Relaxed surfaces of AuPb (P63/mmc)

Miller indices refer to the conventional cell with roughly a = 4.6 Å, c = 5.8 Å. A slab's termination, or an adsorbate's site, needn't be the most stable one. Unless it was free, the lattice is the bulk crystal's, which may come from another functional.

A (20-21) slab (16 Au and 16 Pb atoms), relaxed in RPBE with the first 10 atoms held:
32
Lattice="9.4041 0 0 2.351 12.1939 0 0 0 22.0966" pbc="T T F"
Au 4.702 8.126 10.089
Au 9.404 8.126 10.089
Pb 2.351 6.318 10.888
Pb 7.053 6.318 10.888
Au 4.702 10.834 11.048
Au 9.404 10.834 11.048
Pb 4.702 3.156 11.208
Pb 9.404 3.156 11.208
Au 2.351 1.349 12.008
Au 7.053 1.349 12.008
Pb 7.028 5.169 7.18
Au 8.665 2.948 8.21
Au 5.53 2.934 8.276
Pb 2.218 3.771 8.397
Pb 7.077 0.539 8.772
Pb 3.471 0.689 8.999
Au 4.723 5.553 9.012
Au 9.303 5.611 8.966
Au 0.547 0.641 9.439
Pb 7.063 9.789 9.43
Pb 2.38 9.852 9.357
Au 1.804 8.833 12.658
Pb 2.322 11.816 12.739
Pb 7.043 11.879 12.666
Au 2.452 3.863 13.131
Au 7.033 3.921 13.085
Pb 8.284 8.785 13.098
Pb 4.678 8.935 13.325
Pb 9.537 5.703 13.699
Au 6.225 6.54 13.821
Au 3.09 6.526 13.887
Pb 4.728 4.305 14.917

A (20-21) slab with O added as an adsorbate (16 Au, 1 O and 16 Pb atoms), relaxed in RPBE with the first 19 atoms held:
33
Lattice="9.4041 0 0 2.351 12.1939 0 0 0 22.0966" pbc="T T F"
Pb 7.028 5.169 5.93
Au 5.53 2.934 7.026
Au 8.665 2.948 6.96
Pb 2.218 3.771 7.147
Pb 7.077 0.539 7.522
Pb 3.471 0.689 7.749
Au 9.303 5.611 7.716
Au 4.723 5.553 7.762
Pb 2.38 9.852 8.107
Au 0.547 0.641 8.189
Pb 7.063 9.789 8.18
Au 4.702 8.126 8.839
Au 9.404 8.126 8.839
Pb 2.351 6.318 9.638
Pb 7.053 6.318 9.638
Au 4.702 10.834 9.798
Au 9.404 10.834 9.798
Pb 4.702 3.156 9.958
Pb 9.404 3.156 9.958
Au 7.097 1.309 10.506
Au 2.37 1.367 10.598
Au 2.268 9.188 11.14
Pb 7.035 11.828 11.513
Pb 2.393 12.007 11.584
Au 7.035 3.73 11.821
Au 2.422 3.905 11.798
Pb 5.179 8.632 11.999
Pb 8.822 8.706 12.111
Au 7.069 6.396 12.639
Au 2.477 6.759 12.604
O 6.96 9.925 12.759
Pb 9.546 4.94 13.268
Pb 4.673 4.852 13.412

A (20-21) slab with O added as an adsorbate (16 Au, 1 O and 16 Pb atoms), relaxed in RPBE with the first 19 atoms held:
33
Lattice="9.4041 0 0 2.351 12.1939 0 0 0 22.0966" pbc="T T F"
Pb 7.028 5.169 5.93
Au 5.53 2.934 7.026
Au 8.665 2.948 6.96
Pb 2.218 3.771 7.147
Pb 7.077 0.539 7.522
Pb 3.471 0.689 7.749
Au 9.303 5.611 7.716
Au 4.723 5.553 7.762
Pb 2.38 9.852 8.107
Au 0.547 0.641 8.189
Pb 7.063 9.789 8.18
Au 4.702 8.126 8.839
Au 9.404 8.126 8.839
Pb 2.351 6.318 9.638
Pb 7.053 6.318 9.638
Au 4.702 10.834 9.798
Au 9.404 10.834 9.798
Pb 4.702 3.156 9.958
Pb 9.404 3.156 9.958
Au 7.041 1.379 10.526
Au 2.418 1.389 10.594
Au 2.079 9.122 11.053
Pb 7.057 11.824 11.326
Pb 2.365 12.025 11.488
Au 6.999 3.875 11.811
Au 2.361 3.889 11.87
Pb 8.814 8.382 12.147
Pb 4.764 8.779 12.166
Au 6.515 6.55 12.563
Au 2.757 6.7 12.59
O 9.83 6.703 13.166
Pb 9.385 4.584 13.456
Pb 4.593 4.658 13.551

A (20-21) slab with OH added as an adsorbate (16 Au, 1 H, 1 O and 16 Pb atoms), relaxed in RPBE with the first 19 atoms held:
34
Lattice="9.4041 0 0 2.351 12.1939 0 0 0 22.0966" pbc="T T F"
Pb 7.028 5.169 5.93
Au 5.53 2.934 7.026
Au 8.665 2.948 6.96
Pb 2.218 3.771 7.147
Pb 7.077 0.539 7.522
Pb 3.471 0.689 7.749
Au 9.303 5.611 7.716
Au 4.723 5.553 7.762
Pb 2.38 9.852 8.107
Au 0.547 0.641 8.189
Pb 7.063 9.789 8.18
Au 4.702 8.126 8.839
Au 9.404 8.126 8.839
Pb 2.351 6.318 9.638
Pb 7.053 6.318 9.638
Au 4.702 10.834 9.798
Au 9.404 10.834 9.798
Pb 4.702 3.156 9.958
Pb 9.404 3.156 9.958
Au 7.05 1.357 10.538
Au 2.381 1.398 10.6
Au 2.086 9.053 11.077
Pb 7.036 11.842 11.392
Au 2.485 3.925 11.818
Au 6.965 3.873 11.822
Pb 2.569 11.887 11.801
Pb 8.622 8.76 11.871
Pb 4.792 9.023 12.31
Pb 9.456 5.536 12.557
Au 2.934 6.696 12.59
Au 6.536 6.609 12.694
Pb 4.691 4.585 13.629
O 3.954 10.881 13.613
H 3.421 10.586 14.372

A (20-21) slab with OH added as an adsorbate (16 Au, 1 H, 1 O and 16 Pb atoms), relaxed in RPBE with the first 19 atoms held:
34
Lattice="9.4041 0 0 2.351 12.1939 0 0 0 22.0966" pbc="T T F"
Pb 7.028 5.169 5.93
Au 5.53 2.934 7.026
Au 8.665 2.948 6.96
Pb 2.218 3.771 7.147
Pb 7.077 0.539 7.522
Pb 3.471 0.689 7.749
Au 9.303 5.611 7.716
Au 4.723 5.553 7.762
Pb 2.38 9.852 8.107
Au 0.547 0.641 8.189
Pb 7.063 9.789 8.18
Au 4.702 8.126 8.839
Au 9.404 8.126 8.839
Pb 2.351 6.318 9.638
Pb 7.053 6.318 9.638
Au 4.702 10.834 9.798
Au 9.404 10.834 9.798
Pb 4.702 3.156 9.958
Pb 9.404 3.156 9.958
Au 7.007 1.344 10.518
Au 2.432 1.392 10.609
Au 2.398 9.291 11.082
Pb 6.975 11.729 11.514
Pb 2.366 12.13 11.535
Au 7.03 3.84 11.764
Au 2.416 3.963 11.783
Pb 9.151 8.537 11.974
Pb 5.083 8.605 12.103
Au 2.443 6.829 12.603
Au 7.081 6.523 12.652
Pb 9.53 5.011 13.264
Pb 4.681 4.938 13.409
O 6.048 10.297 13.441
H 5.374 10.8 13.93

A (20-21) slab with OH added as an adsorbate (16 Au, 1 H, 1 O and 16 Pb atoms), relaxed in RPBE with the first 19 atoms held:
34
Lattice="9.4041 0 0 2.351 12.1939 0 0 0 22.0966" pbc="T T F"
Pb 7.028 5.169 5.93
Au 5.53 2.934 7.026
Au 8.665 2.948 6.96
Pb 2.218 3.771 7.147
Pb 7.077 0.539 7.522
Pb 3.471 0.689 7.749
Au 9.303 5.611 7.716
Au 4.723 5.553 7.762
Pb 2.38 9.852 8.107
Au 0.547 0.641 8.189
Pb 7.063 9.789 8.18
Au 4.702 8.126 8.839
Au 9.404 8.126 8.839
Pb 2.351 6.318 9.638
Pb 7.053 6.318 9.638
Au 4.702 10.834 9.798
Au 9.404 10.834 9.798
Pb 4.702 3.156 9.958
Pb 9.404 3.156 9.958
Au 7.013 1.339 10.527
Au 2.428 1.399 10.593
Au 2.381 9.296 11.075
Pb 6.955 11.738 11.527
Pb 2.381 12.127 11.56
Au 7.026 3.851 11.759
Au 2.407 3.966 11.785
Pb 9.144 8.516 11.941
Pb 5.048 8.61 12.105
Au 2.423 6.82 12.6
Au 7.053 6.54 12.674
Pb 9.502 5.002 13.264
Pb 4.674 4.932 13.415
O 5.823 10.414 13.413
H 6.433 10.095 14.101

A (20-21) slab (16 Au and 16 Pb atoms), relaxed in RPBE with the first 19 atoms held:
32
Lattice="9.4041 0 0 2.351 12.1939 0 0 0 22.0966" pbc="T T F"
Pb 7.028 5.169 5.93
Au 5.53 2.934 7.026
Au 8.665 2.948 6.96
Pb 2.218 3.771 7.147
Pb 7.077 0.539 7.522
Pb 3.471 0.689 7.749
Au 9.303 5.611 7.716
Au 4.723 5.553 7.762
Pb 2.38 9.852 8.107
Au 0.547 0.641 8.189
Pb 7.063 9.789 8.18
Au 4.702 8.126 8.839
Au 9.404 8.126 8.839
Pb 2.351 6.318 9.638
Pb 7.053 6.318 9.638
Au 4.702 10.834 9.798
Au 9.404 10.834 9.798
Pb 4.702 3.156 9.958
Pb 9.404 3.156 9.958
Au 6.996 1.343 10.565
Au 2.435 1.396 10.607
Au 2.363 9.335 11.063
Pb 7.032 11.748 11.394
Pb 2.378 12.158 11.559
Au 7.039 3.855 11.771
Au 2.418 3.974 11.765
Pb 5.04 8.509 11.947
Pb 9.131 8.512 11.955
Au 2.475 6.867 12.586
Au 7.083 6.533 12.686
Pb 9.564 5.042 13.271
Pb 4.676 4.982 13.394
